Relaxed crystal structures

Ga2Se3 (Imm2), relaxed in r2SCANh:
{"group": "Imm2", "cell": {"a": 3.852, "b": 11.647, "c": 5.618}, "sites": [["Ga", "4d", 0, 0.3398, 0], ["Se", "4d", 0, 0.1618, 0.2289], ["Se", "2b", 0, 0.5, 0.2492]]}

In2Se3 (Cc), relaxed in r2SCANh:
{"group": "Cc", "cell": {"a": 7.15, "b": 12.45, "c": 7.115, "beta": 108.98}, "sites": [["In", "4a", 0, 0.4159, 0], ["In", "4a", 0.9706, 0.7549, 0.9957], ["Se", "4a", 0.3295, 0.0801, 0.1113], ["Se", "4a", 0.3714, 0.421, 0.1431], ["Se", "4a", 0.3587, 0.7383, 0.1058]]}

In2S3 (I41/amd), relaxed in r2SCANh:
{"group": "I4_1/amd", "origin": 2, "cell": {"a": 7.656, "c": 32.577}, "sites": [["In", "8e", 0, 0.25, 0.2045], ["In", "8c", 0, 0, 0], ["In", "16h", 0, 0.982, 0.3321], ["S", "16h", 0, 0.9937, 0.2507], ["S", "16h", 0, 0.0121, 0.0777], ["S", "16h", 0, 0.0216, 0.4129]]}

In2Se3 (R3m), relaxed in r2SCANh:
{"group": "R3m", "cell": {"a": 4.048, "c": 29.76}, "sites": [["In", "3a", 0, 0, 0.7109], ["In", "3a", 0, 0, 0.5177], ["Se", "3a", 0, 0, -0.0001], ["Se", "3a", 0, 0, 0.4328], ["Se", "3a", 0, 0, 0.2245]]}

In2Se3 (P63mc), relaxed in r2SCANh:
{"group": "P6_3mc", "cell": {"a": 4.05, "c": 19.852}, "sites": [["In", "2b", "1/3", "2/3", 0.5664], ["In", "2a", 0, 0, 0.2765], ["Se", "2b", "1/3", "2/3", -0.0001], ["Se", "2a", 0, 0, 0.1492], ["Se", "2b", "1/3", "2/3", 0.3365]]}

In2Te3 (P6122), relaxed in r2SCANh:
{"group": "P6_122", "cell": {"a": 7.701, "c": 21.909}, "sites": [["In", "12c", 0.0112, 0.3154, 0.0269], ["Te", "6a", 0.6389, 0, 0], ["Te", "12c", 0.0558, 0.3544, 0.1578]]}
